Relaxed structures from a DFT study of O on Te's site in free-standing monolayer 2H-MoTe2

They can include metastable forms and reference structures, such as a clean host or a free molecule. Learned potentials proposed many of the starting structures, and made any amorphous part.

A slab (Mo36OTe71), relaxed in rev-vdW-DF2:
108
Lattice="21.2289 0 0 -10.6145 18.3848 0 0 0 20" pbc="T T F"
Te 0 2.043 7.978
Te 3.521 2.062 8.323
Te 17.708 2.061 8.323
Te -1.777 5.083 8.323
Te 1.777 5.083 8.323
Te 0 8.171 8.345
Te -8.871 17.369 8.323
Te -5.307 17.364 8.345
Te 5.307 17.363 8.345
Te 8.87 17.369 8.323
Te 7.069 2.048 8.379
Te 10.614 2.048 8.392
Te 14.16 2.048 8.378
Te 5.315 5.111 8.358
Te 8.847 5.108 8.396
Te 12.382 5.108 8.397
Te 15.914 5.111 8.358
Te -3.54 8.162 8.379
Te 3.539 8.162 8.379
Te 7.078 8.171 8.397
Te 10.614 8.171 8.4
Te 14.151 8.171 8.396
Te -5.312 11.233 8.392
Te -1.772 11.232 8.386
Te 1.772 11.233 8.386
Te 5.312 11.233 8.392
Te 8.846 11.233 8.396
Te 12.383 11.233 8.396
Te -7.085 14.302 8.378
Te -3.542 14.298 8.386
Te 0 14.299 8.384
Te 3.542 14.298 8.386
Te 7.085 14.303 8.379
Te 10.614 14.29 8.357
Te -1.77 17.367 8.386
Te 1.77 17.367 8.386
Mo 0 0.215 10.037
Mo -1.582 2.957 10.037
Mo 1.582 2.957 10.037
Mo 3.514 0.014 10.121
Mo 17.716 0.014 10.122
Mo 0 6.1 10.121
Mo 7.052 0.002 10.18
Mo 10.614 0.005 10.196
Mo 14.177 0.002 10.18
Mo 5.271 3.078 10.163
Mo 8.835 3.063 10.199
Mo 12.394 3.063 10.199
Mo 15.957 3.078 10.163
Mo 3.533 6.09 10.163
Mo 7.064 6.121 10.198
Mo 10.614 6.129 10.21
Mo 14.165 6.122 10.198
Mo 17.696 6.09 10.163
Mo -5.301 9.184 10.199
Mo -1.759 9.171 10.18
Mo 1.759 9.171 10.18
Mo 5.301 9.184 10.199
Mo 8.846 9.192 10.21
Mo 12.383 9.192 10.21
Mo -7.08 12.266 10.199
Mo -3.543 12.254 10.196
Mo 0 12.254 10.193
Mo 3.543 12.254 10.196
Mo 7.08 12.266 10.199
Mo 10.614 12.27 10.198
Mo -5.321 15.341 10.18
Mo -1.771 15.322 10.193
Mo 1.771 15.322 10.193
Mo 5.321 15.341 10.18
Mo 8.876 15.344 10.163
Mo 12.353 15.344 10.163
O 0 2.043 10.992
Te 3.399 2.058 11.912
Te 17.83 2.058 11.912
Te -1.712 4.979 11.912
Te 1.713 4.979 11.912
Te -8.928 17.476 11.912
Te 8.928 17.476 11.912
Te 7.029 2.046 11.986
Te 10.615 2.044 12.007
Te 14.2 2.046 11.986
Te 5.279 5.09 11.996
Te 8.835 5.102 12.012
Te 12.394 5.102 12.011
Te 15.95 5.091 11.996
Te -3.517 8.128 11.986
Te 0 8.111 11.975
Te 3.517 8.128 11.986
Te 7.067 8.164 12.011
Te 10.614 8.171 12.022
Te 14.162 8.164 12.012
Te -5.308 11.234 12.007
Te -1.768 11.216 11.995
Te 1.768 11.216 11.995
Te 5.308 11.234 12.007
Te 8.846 11.247 12.012
Te 12.383 11.247 12.011
Te -7.103 14.339 11.986
Te -3.554 14.31 11.994
Te 0 14.299 12.002
Te 3.554 14.31 11.995
Te 7.103 14.339 11.986
Te 10.614 14.332 11.996
Te -5.359 17.394 11.975
Te -1.786 17.372 11.995
Te 1.786 17.372 11.995
Te 5.359 17.394 11.975

A slab (Mo36OTe71, charge -1, net moment 1 μB), relaxed in rev-vdW-DF2:
108
Lattice="21.2289 0 0 -10.6145 18.3848 0 0 0 20" pbc="T T F"
Te -0.009 2.038 7.977
Te 3.52 2.068 8.332
Te 17.698 2.058 8.323
Te -1.78 5.078 8.326
Te 1.782 5.079 8.333
Te -8.877 17.368 8.325
Te -5.312 17.366 8.349
Te 5.302 17.361 8.348
Te 8.862 17.362 8.322
Te 7.072 2.047 8.375
Te 10.613 2.045 8.396
Te 14.155 2.045 8.377
Te 5.317 5.113 8.359
Te 8.846 5.106 8.401
Te 12.38 5.106 8.403
Te 15.912 5.109 8.365
Te -3.541 8.161 8.38
Te -0.001 8.165 8.351
Te 3.539 8.165 8.376
Te 7.076 8.172 8.402
Te 10.612 8.17 8.402
Te 14.149 8.172 8.401
Te -5.313 11.232 8.394
Te -1.774 11.229 8.388
Te 1.767 11.23 8.389
Te 5.308 11.233 8.396
Te 8.843 11.232 8.402
Te 12.382 11.232 8.401
Te -7.087 14.302 8.379
Te -3.546 14.298 8.388
Te -0.005 14.296 8.384
Te 3.537 14.297 8.388
Te 7.079 14.3 8.377
Te 10.611 14.29 8.364
Te -1.774 17.364 8.389
Te 1.767 17.363 8.388
Mo -0.013 0.211 10.035
Mo -1.593 2.949 10.036
Mo 1.564 2.946 10.038
Mo 3.506 0.014 10.121
Mo 17.711 0.011 10.12
Mo -0.004 6.093 10.122
Mo 7.052 0.006 10.179
Mo 10.611 0.001 10.196
Mo 14.171 0.003 10.179
Mo 5.289 3.082 10.164
Mo 8.832 3.057 10.2
Mo 12.396 3.056 10.2
Mo 15.946 3.069 10.163
Mo 3.544 6.104 10.165
Mo 7.064 6.121 10.2
Mo 10.612 6.131 10.211
Mo 14.162 6.122 10.199
Mo 17.697 6.095 10.165
Mo -5.299 9.184 10.2
Mo -1.763 9.167 10.18
Mo 1.762 9.168 10.18
Mo 5.294 9.184 10.201
Mo 8.846 9.189 10.211
Mo 12.379 9.189 10.211
Mo -7.079 12.268 10.2
Mo -3.546 12.252 10.196
Mo -0.005 12.255 10.193
Mo 3.537 12.254 10.197
Mo 7.076 12.271 10.2
Mo 10.613 12.268 10.199
Mo -5.326 15.339 10.179
Mo -1.773 15.318 10.193
Mo 1.763 15.317 10.193
Mo 5.319 15.335 10.179
Mo 8.862 15.34 10.163
Mo 12.357 15.343 10.164
O -0.013 2.037 10.991
Te 3.401 2.064 11.903
Te 17.821 2.053 11.91
Te -1.716 4.973 11.91
Te 1.719 4.978 11.904
Te -8.935 17.477 11.908
Te 8.92 17.47 11.91
Te 7.031 2.043 11.99
Te 10.613 2.04 12.004
Te 14.196 2.041 11.989
Te 5.281 5.092 11.997
Te 8.834 5.099 12.01
Te 12.392 5.099 12.008
Te 15.948 5.087 11.991
Te -3.518 8.128 11.987
Te -0.001 8.105 11.97
Te 3.516 8.132 11.991
Te 7.064 8.165 12.009
Te 10.612 8.17 12.023
Te 14.161 8.165 12.01
Te -5.31 11.234 12.006
Te -1.771 11.213 11.992
Te 1.763 11.215 11.992
Te 5.305 11.235 12.005
Te 8.843 11.246 12.009
Te 12.382 11.246 12.009
Te -7.104 14.338 11.987
Te -3.558 14.309 11.991
Te -0.005 14.296 12.002
Te 3.549 14.309 11.992
Te 7.097 14.338 11.988
Te 10.61 14.332 11.99
Te -5.365 17.395 11.969
Te -1.79 17.369 11.991
Te 1.783 17.368 11.992
Te 5.355 17.391 11.97

A slab (Mo36OTe71, charge -2), relaxed in r2SCAN+rVV10:
108
Lattice="21.2375 0 0 -10.6187 18.3922 0 0 0 20" pbc="T T F"
Te -0.006 2.041 7.982
Te 3.522 2.066 8.347
Te 17.707 2.064 8.346
Te -1.788 5.083 8.347
Te 1.779 5.084 8.347
Te -8.88 17.368 8.346
Te 8.871 17.367 8.346
Te 7.072 2.045 8.4
Te 10.615 2.044 8.425
Te 14.158 2.045 8.401
Te 5.315 5.112 8.391
Te 8.847 5.107 8.431
Te 12.381 5.107 8.432
Te 15.914 5.112 8.391
Te -3.546 8.168 8.401
Te -0.005 8.171 8.376
Te 3.537 8.167 8.401
Te 7.076 8.174 8.432
Te 10.614 8.172 8.431
Te 14.152 8.174 8.431
Te -5.316 11.236 8.424
Te -1.776 11.235 8.416
Te 1.766 11.235 8.416
Te 5.308 11.235 8.425
Te 8.843 11.234 8.432
Te 12.385 11.234 8.431
Te -7.089 14.303 8.401
Te -3.547 14.303 8.416
Te -0.004 14.302 8.41
Te 3.538 14.303 8.416
Te 7.08 14.303 8.4
Te 10.615 14.291 8.391
Te -5.315 17.369 8.376
Te -1.775 17.37 8.416
Te 1.767 17.37 8.416
Te 5.307 17.369 8.375
Mo -0.005 0.223 10.03
Mo -1.58 2.95 10.031
Mo 1.569 2.951 10.03
Mo 3.503 0.016 10.123
Mo 17.725 0.016 10.123
Mo -0.005 6.092 10.124
Mo 7.053 0.007 10.187
Mo 10.615 -0.001 10.206
Mo 14.177 0.007 10.187
Mo 5.285 3.072 10.17
Mo 8.83 3.054 10.21
Mo 12.4 3.054 10.21
Mo 15.946 3.071 10.17
Mo 3.532 6.105 10.17
Mo 7.064 6.122 10.21
Mo 10.614 6.134 10.223
Mo 14.165 6.123 10.21
Mo 17.697 6.106 10.17
Mo -5.299 9.185 10.211
Mo -1.771 9.17 10.188
Mo 1.762 9.17 10.188
Mo 5.29 9.185 10.211
Mo 8.85 9.19 10.223
Mo 12.378 9.19 10.223
Mo -7.084 12.276 10.21
Mo -3.546 12.258 10.207
Mo -0.005 12.262 10.203
Mo 3.537 12.258 10.206
Mo 7.075 12.277 10.21
Mo 10.615 12.271 10.209
Mo -5.333 15.339 10.187
Mo -1.771 15.323 10.202
Mo 1.763 15.323 10.202
Mo 5.325 15.339 10.187
Mo 8.862 15.339 10.169
Mo 12.366 15.34 10.17
O -0.005 2.041 10.976
Te 3.392 2.062 11.889
Te 17.837 2.06 11.89
Te -1.72 4.972 11.89
Te 1.711 4.972 11.89
Te -8.942 17.483 11.889
Te 8.933 17.482 11.889
Te 7.029 2.041 11.981
Te 10.615 2.039 11.996
Te 14.202 2.041 11.981
Te 5.274 5.088 11.981
Te 8.834 5.099 12.001
Te 12.395 5.099 12.001
Te 15.954 5.089 11.981
Te -3.521 8.132 11.982
Te -0.005 8.105 11.956
Te 3.512 8.131 11.982
Te 7.063 8.166 12.001
Te 10.614 8.172 12.018
Te 14.166 8.167 12.001
Te -5.313 11.238 11.997
Te -1.771 11.217 11.983
Te 1.762 11.217 11.983
Te 5.304 11.238 11.996
Te 8.843 11.25 12.001
Te 12.385 11.25 12.001
Te -7.107 14.343 11.981
Te -3.56 14.316 11.983
Te -0.004 14.303 11.995
Te 3.552 14.316 11.982
Te 7.099 14.343 11.981
Te 10.614 14.338 11.98
Te -5.372 17.402 11.955
Te -1.793 17.375 11.982
Te 1.785 17.375 11.982
Te 5.364 17.401 11.955

A slab (Mo36OTe71, charge -2), relaxed in rev-vdW-DF2:
108
Lattice="21.2289 0 0 -10.6145 18.3848 0 0 0 20" pbc="T T F"
Te -0.006 2.035 7.969
Te 3.523 2.06 8.333
Te 17.696 2.055 8.328
Te -1.788 5.077 8.33
Te 1.783 5.078 8.335
Te 8.866 17.35 8.33
Te -8.877 17.351 8.331
Te 7.071 2.037 8.375
Te 10.611 2.037 8.404
Te 14.15 2.036 8.376
Te 5.313 5.105 8.373
Te 8.845 5.098 8.412
Te 12.377 5.098 8.41
Te 15.909 5.103 8.372
Te -3.544 8.158 8.377
Te -0.004 8.162 8.356
Te 3.537 8.162 8.375
Te 7.074 8.166 8.412
Te 10.611 8.162 8.405
Te 14.148 8.164 8.411
Te -5.314 11.224 8.404
Te -1.774 11.224 8.396
Te 1.765 11.225 8.397
Te 5.306 11.226 8.404
Te 8.84 11.224 8.41
Te 12.382 11.224 8.411
Te -7.083 14.29 8.375
Te -3.545 14.291 8.396
Te -0.005 14.291 8.386
Te 3.536 14.292 8.396
Te 7.075 14.29 8.374
Te 10.611 14.278 8.371
Te -5.313 17.355 8.356
Te -1.775 17.357 8.396
Te 1.766 17.356 8.395
Te 5.303 17.354 8.355
Mo -0.006 0.218 10.031
Mo -1.582 2.943 10.031
Mo 1.566 2.94 10.033
Mo 3.505 0.008 10.12
Mo 17.713 0.006 10.119
Mo -0.006 6.088 10.121
Mo 7.05 0.005 10.183
Mo 14.17 0.003 10.182
Mo 8.823 3.043 10.205
Mo 12.399 3.044 10.205
Mo 5.293 3.062 10.167
Mo 15.932 3.059 10.166
Mo 3.536 6.113 10.168
Mo 7.064 6.115 10.205
Mo 10.612 6.13 10.217
Mo 14.158 6.114 10.204
Mo 17.691 6.104 10.167
Mo -5.292 9.173 10.205
Mo -1.773 9.158 10.183
Mo 1.765 9.159 10.183
Mo 5.284 9.175 10.205
Mo 8.852 9.179 10.217
Mo 12.371 9.178 10.217
Mo -3.544 12.247 10.201
Mo 3.535 12.249 10.201
Mo -7.078 12.271 10.205
Mo -0.005 12.256 10.197
Mo 7.073 12.272 10.205
Mo 10.611 12.258 10.204
Mo -5.333 15.324 10.183
Mo -1.768 15.309 10.197
Mo 1.758 15.309 10.197
Mo 5.325 15.324 10.182
Mo 8.851 15.316 10.166
Mo 12.369 15.318 10.167
Mo -0.004 18.378 10.201
O -0.01 2.034 10.988
Te 3.397 2.055 11.901
Te 17.823 2.052 11.902
Te -1.721 4.968 11.902
Te 1.716 4.971 11.899
Te -8.937 17.463 11.9
Te 8.926 17.461 11.9
Te 7.029 2.033 11.998
Te 10.611 2.033 12.006
Te 14.194 2.032 11.996
Te 5.275 5.083 11.992
Te 8.832 5.09 12.01
Te 12.39 5.09 12.01
Te 15.947 5.08 11.99
Te -3.519 8.123 11.997
Te -0.004 8.098 11.968
Te 3.512 8.128 11.999
Te 7.061 8.159 12.01
Te 10.611 8.162 12.031
Te 14.161 8.157 12.01
Te -5.31 11.227 12.006
Te -1.77 11.206 11.993
Te 1.761 11.208 11.992
Te 5.303 11.229 12.006
Te 8.84 11.239 12.01
Te 12.382 11.239 12.01
Te -7.102 14.329 11.998
Te -3.558 14.304 11.993
Te -0.005 14.291 12.009
Te 3.549 14.304 11.992
Te 7.093 14.33 11.998
Te 10.61 14.323 11.991
Te -5.369 17.388 11.967
Te -1.792 17.362 11.992
Te 1.784 17.362 11.993
Te 5.359 17.387 11.967
